Relaxed structures: HMnNiO3

In HMnNiO3, one Mn atom in 4 was replaced by Al, Ag or Au. All runs used one cell of 24 atoms, in which the atoms and the lattice relaxed.

HMnNiO3 (Cmc21), spin-polarized, relaxed in HSE06:
{"group": "Cmc2_1", "cell": {"a": 2.856, "b": 14.59, "c": 5.285}, "sites": [["H", "4a", 0, 0.3804, 0.22], ["Mn", "4a", 0, 0.3057, 0.7345], ["Ni", "4a", 0, 0.001, 0.9965], ["O", "4a", 0, 0.1063, 0.2527], ["O", "4a", 0, 0.2728, 0.137], ["O", "4a", 0, 0.4482, 0.2447]]}

Al substituting for Mn in HMnNiO3 (Cmc21), 1 in 4, spin-polarized, relaxed in HSE06:
24
Lattice="5.6767 0.0001 0.0002 2.8385 -0.0086 5.2709 -1.4193 -7.2483 0.0118" pbc="T T T"
O 1.419 -5.701 1.282
O 4.257 -5.722 1.301
O 1.421 -0.769 1.319
O 4.256 -0.764 1.339
Mn -0.011 -4.436 1.409
Mn 2.849 -4.436 1.411
H 4.254 -1.751 1.472
H 1.423 -1.743 1.489
O 4.258 -3.308 1.945
O 1.419 -3.319 2.106
Ni 1.417 -7.235 2.655
Ni 4.26 -7.245 2.66
Al 7.096 -2.864 3.901
O 2.789 -1.567 3.912
O 5.726 -1.567 3.916
O 2.837 -6.494 3.984
O 5.678 -6.473 3.977
H 2.834 -5.506 4.135
H 5.681 -5.484 4.133
Mn 4.257 -2.807 4.07
O 2.803 -3.916 4.593
O 5.713 -3.913 4.596
Ni 5.688 -0.036 5.264
Ni 8.504 -0.041 5.265

Al substituting for Mn in HMnNiO3 (Cmc21), 1 in 4, spin-polarized, relaxed in PBEsol:
24
Lattice="5.6442 0.0001 0.0003 2.8224 0.0008 5.2096 -1.4111 -7.1565 -0.0011" pbc="T T T"
Ni 2.829 -0.016 0.002
Ni 5.638 -0.02 0.003
O 4.234 -5.657 1.276
O 1.41 -5.638 1.255
O 1.412 -0.744 1.317
O 4.232 -0.739 1.327
Mn -0.01 -4.377 1.364
Mn 2.832 -4.378 1.367
H 1.414 -1.754 1.475
H 4.23 -1.762 1.471
O 4.233 -3.229 1.908
O 1.411 -3.238 2.051
Ni 1.409 -7.138 2.618
Ni 4.235 -7.149 2.622
Al 7.056 -2.819 3.848
O 2.821 -6.412 3.932
O 5.646 -6.397 3.927
O 2.784 -1.535 3.876
O 5.682 -1.537 3.88
Mn 4.233 -2.777 4.003
H 2.819 -5.386 4.082
H 5.648 -5.37 4.082
O 2.789 -3.9 4.517
O 5.678 -3.897 4.52

Al substituting for Mn in HMnNiO3 (Cmc21), 1 in 4, spin-polarized, relaxed in r2SCAN:
24
Lattice="5.6752 0.0001 0.0003 2.8379 -0.0049 5.2493 -1.4189 -7.2355 0.0067" pbc="T T T"
O 1.419 -5.701 1.268
O 4.256 -5.721 1.287
O 1.42 -0.767 1.309
O 4.255 -0.762 1.329
Mn -0.01 -4.429 1.4
Mn 2.848 -4.43 1.403
H 4.253 -1.756 1.467
H 1.423 -1.748 1.473
O 4.257 -3.294 1.951
O 1.419 -3.307 2.103
Ni 1.416 -7.222 2.634
Ni 4.259 -7.232 2.639
Al 7.095 -2.852 3.889
O 2.787 -1.556 3.895
O 5.727 -1.556 3.899
O 2.836 -6.48 3.958
O 5.677 -6.458 3.951
H 2.833 -5.485 4.108
H 5.68 -5.462 4.107
Mn 4.256 -2.799 4.059
O 2.798 -3.91 4.583
O 5.716 -3.906 4.587
Ni 2.828 -0.033 5.239
Ni 5.685 -0.027 5.239

Al substituting for Mn in HMnNiO3 (Cmc21), 1 in 4, spin-polarized, relaxed in r2SCAN+rVV10:
24
Lattice="5.6617 0 0.0003 2.8311 -0.0033 5.2256 -1.4155 -7.214 0.0044" pbc="T T T"
O 1.415 -5.684 1.26
O 4.247 -5.703 1.279
O 1.417 -0.767 1.301
O 4.245 -0.762 1.321
Mn -0.01 -4.415 1.397
Mn 2.841 -4.416 1.4
H 1.419 -1.751 1.465
H 4.243 -1.758 1.462
O 4.246 -3.277 1.944
O 1.415 -3.289 2.089
Ni 1.413 -7.2 2.619
Ni 4.249 -7.21 2.623
O 2.83 -6.455 3.935
O 5.663 -6.434 3.929
Al 7.078 -2.842 3.875
O 2.78 -1.551 3.878
O 5.713 -1.552 3.883
Mn 4.246 -2.79 4.043
H 2.826 -5.458 4.088
H 5.667 -5.436 4.087
O 2.79 -3.905 4.56
O 5.703 -3.901 4.565
Ni 2.821 -0.03 5.214
Ni 5.672 -0.025 5.214

Ag substituting for Mn in HMnNiO3 (Cmc21), 1 in 4, spin-polarized, relaxed in HSE06:
24
Lattice="5.763 0 0.0003 2.8818 0.0265 5.3179 -1.4408 -7.342 -0.0367" pbc="T T T"
Ni 1.429 -7.34 0.023
Ni 4.333 -7.338 0.023
O 1.441 -5.777 1.323
O 4.322 -5.764 1.309
Mn 0.006 -4.475 1.368
Mn 2.876 -4.475 1.365
O 1.44 -0.727 1.403
O 4.323 -0.734 1.382
H 1.439 -1.735 1.458
H 4.324 -1.728 1.493
O 1.441 -3.297 1.605
O 4.322 -3.323 1.891
Ni 1.443 -7.315 2.665
Ni 4.32 -7.307 2.662
O 2.881 -6.577 3.998
O 5.764 -6.602 4.006
Mn 4.323 -2.859 4.038
O 2.953 -1.508 4.028
O 5.692 -1.507 4.024
H 2.878 -5.583 4.096
H 5.767 -5.609 4.101
Ag 7.203 -2.789 4.201
O 2.929 -4.052 4.514
O 5.716 -4.056 4.509

Ag substituting for Mn in HMnNiO3 (Cmc21), 1 in 4, spin-polarized, relaxed in PBEsol:
24
Lattice="5.7677 0.0007 0.0041 2.8876 0.007 5.2109 -1.4429 -7.2177 -0.0099" pbc="T T T"
Ni -1.418 -7.209 0.018
Ni 1.416 -7.216 0.026
O 1.44 -5.705 1.323
O 4.329 -5.678 1.278
Mn 0.013 -4.404 1.306
Mn 2.878 -4.404 1.295
O 4.326 -0.719 1.324
H 1.443 -1.757 1.438
H 4.328 -1.741 1.45
O 1.443 -0.715 1.378
O 1.447 -3.253 1.654
O 4.326 -3.277 1.888
Ni 1.462 -7.202 2.632
Ni 4.308 -7.197 2.624
O 5.764 -6.522 3.939
O 2.89 -6.445 3.923
Mn 4.331 -2.831 3.944
O 3.019 -1.447 3.92
O 5.635 -1.447 3.916
H 5.733 -5.492 4.072
H 2.923 -5.413 4.072
Ag 7.208 -2.779 4.09
O 5.639 -4.067 4.558
O 3.013 -4.038 4.59

Ag substituting for Mn in HMnNiO3 (Cmc21), 1 in 4, spin-polarized, relaxed in r2SCAN:
24
Lattice="5.7773 0 0.0008 2.8894 0.0237 5.276 -1.4443 -7.322 -0.0328" pbc="T T T"
Ni 1.43 -7.32 0.014
Ni 4.347 -7.315 0.014
O 1.445 -5.778 1.314
O 4.334 -5.762 1.295
Mn 0.007 -4.468 1.36
Mn 2.883 -4.469 1.354
H 1.443 -1.744 1.444
O 1.444 -0.728 1.386
O 4.333 -0.734 1.356
H 4.335 -1.734 1.471
O 1.446 -3.289 1.633
O 4.333 -3.314 1.895
Ni 1.45 -7.302 2.641
Ni 4.328 -7.294 2.638
O 5.777 -6.587 3.969
O 2.89 -6.549 3.96
Mn 4.334 -2.856 4.003
O 2.976 -1.479 3.988
O 5.69 -1.478 3.984
H 5.772 -5.585 4.071
H 2.896 -5.545 4.068
Ag 7.221 -2.785 4.161
O 2.961 -4.055 4.524
O 5.705 -4.063 4.515

Ag substituting for Mn in HMnNiO3 (Cmc21), 1 in 4, spin-polarized, relaxed in r2SCAN+rVV10:
24
Lattice="5.7629 0 0.0009 2.8823 0.0223 5.2415 -1.4408 -7.3023 -0.0308" pbc="T T T"
Ni 1.427 -7.299 0.018
Ni 4.336 -7.295 0.017
O 1.441 -5.757 1.312
O 4.323 -5.742 1.293
Mn 2.876 -4.453 1.35
O 4.323 -0.734 1.346
Mn 0.007 -4.453 1.356
H 1.44 -1.746 1.434
O 1.441 -0.726 1.378
H 4.324 -1.738 1.461
O 1.442 -3.268 1.614
O 4.322 -3.294 1.879
Ni 1.447 -7.284 2.627
Ni 4.317 -7.277 2.624
O 5.763 -6.57 3.945
O 2.882 -6.532 3.936
H 5.757 -5.565 4.045
H 2.888 -5.525 4.042
Mn 4.324 -2.851 3.983
O 2.969 -1.478 3.965
O 5.676 -1.478 3.961
Ag 7.203 -2.784 4.132
O 2.953 -4.056 4.49
O 5.691 -4.066 4.479

Au substituting for Mn in HMnNiO3 (Cmc21), 1 in 4, spin-polarized, relaxed in HSE06:
24
Lattice="5.7715 -0.0001 0.0007 2.8864 0.0362 5.3401 -1.4428 -7.3479 -0.0503" pbc="T T T"
Ni 1.43 -7.34 0.023
Ni 4.341 -7.339 0.022
O 1.444 -5.774 1.329
O 4.329 -5.761 1.308
Mn 0.005 -4.471 1.359
Mn 2.881 -4.471 1.356
O 1.442 -0.715 1.419
O 4.329 -0.724 1.401
O 1.444 -3.283 1.493
H 1.441 -1.725 1.451
H 4.331 -1.718 1.503
O 4.329 -3.329 1.915
Ni 1.446 -7.314 2.671
Ni 4.326 -7.304 2.668
O 2.886 -6.583 4.009
O 5.772 -6.61 4.019
H 2.88 -5.589 4.099
H 5.778 -5.617 4.106
Mn 4.33 -2.863 4.057
O 2.96 -1.506 4.058
O 5.698 -1.504 4.055
Au 7.214 -2.783 4.236
O 2.929 -4.06 4.503
O 5.729 -4.066 4.498

Au substituting for Mn in HMnNiO3 (Cmc21), 1 in 4, spin-polarized, relaxed in PBEsol:
24
Lattice="5.7413 -0.0002 0.0011 2.8716 0.0269 5.2692 -1.4351 -7.244 -0.0375" pbc="T T T"
Ni 1.419 -7.228 0.032
Ni 4.323 -7.226 0.03
O 1.436 -5.707 1.324
O 4.307 -5.694 1.305
Mn 0.004 -4.411 1.343
Mn 2.869 -4.411 1.338
H 1.435 -1.757 1.426
O 1.436 -0.702 1.398
O 4.306 -0.708 1.376
O 1.437 -3.215 1.501
H 4.307 -1.734 1.483
O 4.306 -3.264 1.91
Ni 1.438 -7.223 2.646
Ni 4.304 -7.217 2.643
O 2.871 -6.498 3.963
O 5.743 -6.534 3.976
Mn 4.308 -2.835 3.964
O 2.957 -1.464 3.999
O 5.655 -1.463 3.995
H 2.873 -5.467 4.06
H 5.741 -5.505 4.067
Au 7.176 -2.757 4.179
O 2.94 -4.037 4.484
O 5.673 -4.046 4.475

Au substituting for Mn in HMnNiO3 (Cmc21), 1 in 4, spin-polarized, relaxed in r2SCAN:
24
Lattice="5.7761 -0.0001 0.0008 2.8888 0.0361 5.3043 -1.4439 -7.3385 -0.0499" pbc="T T T"
Ni 1.43 -7.327 0.019
Ni 4.346 -7.325 0.018
O 1.445 -5.776 1.32
O 4.332 -5.762 1.3
Mn 0.005 -4.467 1.354
Mn 2.884 -4.467 1.35
H 1.443 -1.731 1.437
O 1.444 -0.713 1.408
O 4.333 -0.722 1.385
O 1.445 -3.27 1.492
H 4.334 -1.722 1.487
O 4.332 -3.319 1.918
Ni 1.448 -7.309 2.65
Ni 4.329 -7.3 2.647
O 2.888 -6.574 3.977
O 5.777 -6.605 3.987
Mn 4.333 -2.861 4.024
O 2.97 -1.488 4.029
O 5.695 -1.486 4.025
H 2.883 -5.572 4.066
H 5.782 -5.605 4.072
Au 7.22 -2.778 4.209
O 2.94 -4.068 4.492
O 5.724 -4.074 4.485

Au substituting for Mn in HMnNiO3 (Cmc21), 1 in 4, spin-polarized, relaxed in r2SCAN+rVV10:
24
Lattice="5.7626 -0.0001 0.0009 2.8821 0.0356 5.2683 -1.4405 -7.3189 -0.049" pbc="T T T"
Ni 1.427 -7.306 0.021
Ni 4.335 -7.305 0.02
O 1.442 -5.754 1.317
O 4.322 -5.742 1.298
Mn 0.004 -4.451 1.349
Mn 2.879 -4.451 1.345
H 1.44 -1.733 1.426
O 1.441 -0.71 1.399
O 4.322 -0.722 1.375
O 1.442 -3.248 1.464
H 4.324 -1.726 1.478
O 4.322 -3.298 1.902
Ni 1.445 -7.291 2.634
Ni 4.319 -7.282 2.632
O 2.881 -6.557 3.95
O 5.764 -6.588 3.961
H 2.875 -5.552 4.037
H 5.77 -5.584 4.044
Mn 4.323 -2.855 4.005
O 2.963 -1.487 4.006
O 5.681 -1.485 4.002
Au 7.203 -2.777 4.177
O 5.712 -4.077 4.446
O 2.932 -4.07 4.454
